Relaxed crystal structures

Nb3Te2 (I4/mmm), relaxed in LDA:
{"group": "I4/mmm", "cell": {"a": 3.45, "c": 18.002}, "sites": [["Nb", "2a", 0, 0, 0], ["Nb", "4e", 0, 0, 0.4177], ["Te", "4e", 0, 0, 0.1644]]}

Nb3Te2 (I4/mmm), relaxed in r2SCAN+D3:
{"group": "I4/mmm", "cell": {"a": 3.496, "c": 18.223}, "sites": [["Nb", "2a", 0, 0, 0], ["Nb", "4e", 0, 0, 0.4173], ["Te", "4e", 0, 0, 0.1633]]}

Ta2Te3 (P63/mmc), no spin, relaxed in r2SCAN+rVV10:
{"group": "P6_3/mmc", "cell": {"a": 3.624, "c": 21.792}, "sites": [["Ta", "4e", 0, 0, 0.1643], ["Te", "2c", "1/3", "2/3", 0.25], ["Te", "4f", "1/3", "2/3", 0.5804]]}
